Relaxed structures: P41212 TeO2(101) on P-3m1 HfSe2(0001)

2 cells of TeO2(101) on 7 of HfSe2(0001), with [11-1] along [5-4-10]; the film is strained by +4.0% and −4.2% in the plane and −0.5% along its normal. The learned potential PET-MAD placed the film on the substrate, for up to three pairs of terminations. DFT then relaxed up to 6 Å on each side of the interface, with the rest of the substrate held and the rest of the film rigid, and the same atoms of each slab alone.

The interface (28 Hf, 80 O, 56 Se and 40 Te atoms), relaxed in r2SCAN+rVV10:
204
Lattice="-1.8774 9.7552 0 -7.5095 -6.5034 0 0 0 57.6" pbc="T T F"
Se -7.512 -2.169 7.11
Se -3.757 -2.169 7.11
Se -5.635 1.083 7.11
Se -1.88 1.083 7.11
Se -7.512 4.334 7.11
Se -3.757 4.334 7.11
Se -1.88 7.586 7.11
Hf -5.636 -3.258 8.665
Hf -7.514 -0.006 8.665
Hf -3.759 -0.006 8.665
Hf -5.636 3.245 8.665
Hf -1.882 3.245 8.665
Hf -3.759 6.497 8.665
Hf -1.882 9.749 8.665
Se -7.511 -4.334 10.216
Se -5.634 -1.082 10.216
Se -1.879 -1.082 10.216
Se -7.511 2.17 10.216
Se -3.756 2.17 10.216
Se -5.634 5.422 10.216
Se -1.879 5.422 10.216
Se -7.51 -2.168 13.322
Se -3.755 -2.168 13.322
Se -5.632 1.084 13.322
Se -1.877 1.084 13.322
Se -7.51 4.336 13.322
Se -3.755 4.336 13.322
Se -1.877 7.587 13.322
Hf -5.632 -3.252 14.877
Hf -7.51 0 14.877
Hf -3.755 0 14.877
Hf 0 0 14.877
Hf -5.632 3.252 14.877
Hf -1.877 3.252 14.877
Hf -3.755 6.503 14.877
Se -7.51 -4.336 16.432
Se -5.632 -1.084 16.432
Se -1.877 -1.084 16.432
Se -7.51 2.168 16.432
Se -3.755 2.168 16.432
Se -5.632 5.42 16.432
Se -1.877 5.42 16.432
Se -7.51 -2.168 19.512
Se -3.755 -2.168 19.512
Se -5.632 1.084 19.512
Se -1.877 1.084 19.512
Se -7.51 4.336 19.512
Se -3.755 4.336 19.512
Se -1.877 7.587 19.512
Hf -5.632 -3.252 21.067
Hf -7.51 0 21.067
Hf -3.755 0 21.067
Hf 0 0 21.067
Hf -5.632 3.252 21.067
Hf -1.877 3.252 21.067
Hf -3.755 6.503 21.067
Se -7.51 -4.336 22.622
Se -5.632 -1.084 22.622
Se -1.877 -1.084 22.622
Se -7.51 2.168 22.622
Se -3.755 2.168 22.622
Se -5.632 5.42 22.622
Se -1.877 5.42 22.622
Se -7.496 -2.159 25.704
Se -3.754 -2.153 25.72
Se -5.629 1.102 25.719
Se -1.889 1.095 25.694
Se -3.763 4.343 25.707
Se -7.476 4.359 25.712
Se -1.866 7.594 25.693
Hf -7.493 -6.471 27.221
Hf -3.734 6.514 27.246
Hf -5.632 -3.228 27.288
Hf -7.506 -0.006 27.267
Hf -3.764 0.017 27.277
Hf -5.621 3.258 27.292
Hf -1.874 3.26 27.256
Se -7.514 -4.328 28.803
Se -5.628 -1.069 28.849
Se -1.849 -1.047 28.788
Se -7.519 2.167 28.813
Se -3.741 2.18 28.836
Se -5.613 5.441 28.846
Se -1.875 5.422 28.81
O -5.801 3.182 31.797
Te -7.509 4.151 31.821
O -2.034 6.47 31.818
Te -3.787 7.346 31.854
O -7.481 -4.53 31.969
O -3.745 -1.293 31.952
O -7.431 -1.786 32.278
O -3.673 1.459 32.286
Te -7.662 0.065 32.535
Te -3.931 3.305 32.528
O -4.944 -4.182 32.833
O -1.239 -0.944 32.829
O -8.012 2.984 33.3
O -4.237 6.213 33.372
Te -7.694 -3.422 33.478
Te -3.933 -0.188 33.469
O -5.765 0.204 33.596
O -2.015 3.472 33.588
O -8.35 0.225 34.294
O -4.614 3.469 34.287
O -0.91 1.208 34.433
O -4.651 -2.05 34.451
Te -1.993 9.29 34.547
Te -5.748 6.025 34.587
Te -5.767 2.255 35.683
Te -2.009 5.51 35.681
O -8.063 3.693 35.837
O -4.306 6.933 35.849
O -7.967 -2.03 35.889
O -4.213 1.222 35.886
O -5.806 -3.476 36.476
O -2.051 -0.229 36.467
Te -6.045 -1.589 36.654
Te -2.292 1.657 36.653
O -5.441 3.71 36.882
O -1.686 6.962 36.882
O -6.438 1.12 37.336
O -2.683 4.372 37.336
Te -6.152 -5.216 37.54
Te -2.397 -1.964 37.54
O -4.245 -1.532 37.747
O -0.49 1.719 37.747
O -6.896 -1.514 38.34
O -3.141 1.738 38.34
O -8.743 2.638 38.346
O -4.988 5.889 38.346
Te -7.934 0.934 38.52
Te -4.179 4.186 38.52
Te -7.978 -2.836 39.722
Te -4.224 0.416 39.722
O -6.364 -3.828 39.859
O -2.609 -0.577 39.859
O -6.493 1.865 39.868
O -2.738 5.117 39.868
O -6.099 4.45 40.505
O -2.345 7.702 40.505
Te -4.44 -3.413 40.688
Te -0.685 -0.161 40.688
O -7.601 -1.383 40.905
O -3.846 1.869 40.905
O -4.843 -0.721 41.358
O -1.088 2.53 41.358
Te -6.435 2.698 41.562
Te -2.68 5.95 41.562
O -8.282 3.13 41.769
O -4.527 6.382 41.769
O -5.301 -3.355 42.363
O -1.546 -0.103 42.363
O -7.148 0.797 42.368
O -3.393 4.048 42.368
Te -6.34 -0.907 42.542
Te -2.585 2.345 42.542
Te -6.384 -4.677 43.745
Te -2.629 -1.425 43.745
O -4.899 0.024 43.891
O -1.144 3.276 43.891
O -6.646 4.086 43.881
O -2.892 7.338 43.881
O -8.26 -0.643 44.527
O -4.505 2.609 44.527
Te -8.477 1.25 44.711
Te -4.723 4.501 44.711
O -6.007 -3.224 44.927
O -2.252 0.028 44.927
O -7.004 -5.814 45.381
O -3.249 -2.562 45.381
Te -4.84 0.857 45.585
Te -1.085 4.109 45.585
O -6.679 1.369 45.781
O -2.924 4.621 45.781
O -5.561 -1.016 46.329
O -1.806 2.236 46.329
O -5.571 4.588 46.41
O -1.816 7.84 46.41
Te -4.757 -2.691 46.588
Te -1.002 0.561 46.588
Te -6.652 3.288 47.708
Te -2.897 6.54 47.708
O -5.093 2.273 47.822
O -1.338 5.525 47.822
O -7.149 -4.983 47.977
O -3.394 -1.732 47.977
O -6.761 -2.407 48.648
O -3.006 0.844 48.648
Te -6.891 -0.532 48.771
Te -3.136 2.72 48.771
O -6.21 4.766 48.925
O -2.455 8.018 48.925
O -7.235 2.264 49.472
O -3.481 5.516 49.472
Te -7.198 -4.281 49.75
Te -3.443 -1.029 49.75
O -5.234 -0.502 49.988
O -1.479 2.75 49.988
O -7.965 -0.179 50.294
O -4.21 3.073 50.294
O -7.571 -6.116 50.504
O -3.816 -2.864 50.504
Te -8.774 1.777 50.458
Te -5.019 5.029 50.458

The strained slab of P41212 TeO2(101) alone (80 O and 40 Te atoms), relaxed in r2SCAN+rVV10:
120
Lattice="-1.8774 9.7552 0 -7.5095 -6.5034 0 0 0 32" pbc="T T F"
O -5.799 3.231 6.647
O -2.044 6.484 6.647
Te -7.529 4.163 6.693
Te -3.775 7.415 6.693
O -7.481 -4.525 6.841
O -3.727 -1.273 6.841
O -7.447 -1.778 7.166
O -3.692 1.474 7.166
Te -7.69 0.069 7.402
Te -3.935 3.321 7.402
O -4.962 -4.16 7.693
O -1.208 -0.908 7.693
O -7.995 3.002 8.187
O -4.24 6.254 8.187
Te -7.697 -3.417 8.357
Te -3.942 -0.165 8.357
O -5.774 0.218 8.479
O -2.019 3.47 8.479
O -8.381 0.242 9.157
O -4.625 3.493 9.158
O -4.654 -2.033 9.323
O -0.899 1.219 9.322
Te -5.736 6.048 9.429
Te -1.981 9.301 9.429
Te -5.766 2.269 10.56
Te -2.01 5.521 10.56
O -8.055 3.695 10.719
O -4.3 6.947 10.719
O -7.962 -2.011 10.761
O -4.207 1.242 10.761
O -5.801 -3.468 11.349
O -2.045 -0.216 11.349
Te -6.04 -1.581 11.531
Te -2.285 1.67 11.531
O -5.435 3.721 11.761
O -1.68 6.973 11.761
O -6.432 1.131 12.214
O -2.677 4.383 12.214
Te -6.146 -5.205 12.418
Te -2.391 -1.953 12.418
O -4.239 -1.521 12.625
O -0.484 1.73 12.625
O -6.89 -1.503 13.218
O -3.135 1.749 13.218
O -8.737 2.649 13.224
O -4.982 5.901 13.224
Te -7.929 0.945 13.398
Te -4.174 4.197 13.398
Te -7.973 -2.825 14.6
Te -4.218 0.427 14.6
O -6.358 -3.817 14.737
O -2.603 -0.565 14.737
O -6.487 1.876 14.746
O -2.733 5.128 14.746
O -6.093 4.461 15.383
O -2.339 7.713 15.383
Te -4.434 -3.402 15.566
Te -0.679 -0.15 15.566
O -7.595 -1.372 15.783
O -3.841 1.88 15.783
O -4.837 -0.71 16.236
O -1.083 2.542 16.236
Te -6.429 2.709 16.441
Te -2.674 5.961 16.441
O -8.276 3.141 16.647
O -4.522 6.393 16.647
O -5.295 -3.344 17.241
O -1.541 -0.092 17.241
O -7.142 0.808 17.246
O -3.388 4.06 17.246
Te -6.334 -0.896 17.42
Te -2.579 2.356 17.42
Te -6.378 -4.666 18.623
Te -2.623 -1.414 18.623
O -4.893 0.035 18.769
O -1.138 3.287 18.769
O -6.641 4.097 18.759
O -2.886 7.349 18.759
O -8.254 -0.632 19.405
O -4.499 2.62 19.405
Te -8.472 1.261 19.589
Te -4.717 4.512 19.589
O -6.001 -3.213 19.805
O -2.246 0.039 19.805
O -6.998 -5.803 20.259
O -3.243 -2.551 20.259
Te -4.834 0.868 20.463
Te -1.08 4.12 20.463
O -6.673 1.381 20.659
O -2.918 4.632 20.659
O -5.556 -1.004 21.207
O -1.801 2.247 21.207
O -5.565 4.6 21.288
O -1.81 7.851 21.288
Te -4.751 -2.68 21.466
Te -0.997 0.572 21.466
Te -6.646 3.3 22.586
Te -2.891 6.551 22.586
O -5.087 2.284 22.7
O -1.332 5.536 22.7
O -7.143 -4.972 22.855
O -3.388 -1.72 22.855
O -6.755 -2.396 23.526
O -3 0.856 23.526
Te -6.885 -0.521 23.649
Te -3.13 2.731 23.649
O -6.204 4.777 23.803
O -2.45 8.029 23.803
O -7.229 2.276 24.35
O -3.475 5.527 24.35
Te -7.192 -4.27 24.628
Te -3.437 -1.018 24.628
O -5.228 -0.49 24.866
O -1.473 2.761 24.866
O -7.959 -0.168 25.172
O -4.204 3.084 25.172
Te -8.768 1.788 25.336
Te -5.013 5.04 25.336
O -7.565 -6.105 25.382
O -3.81 -2.853 25.382
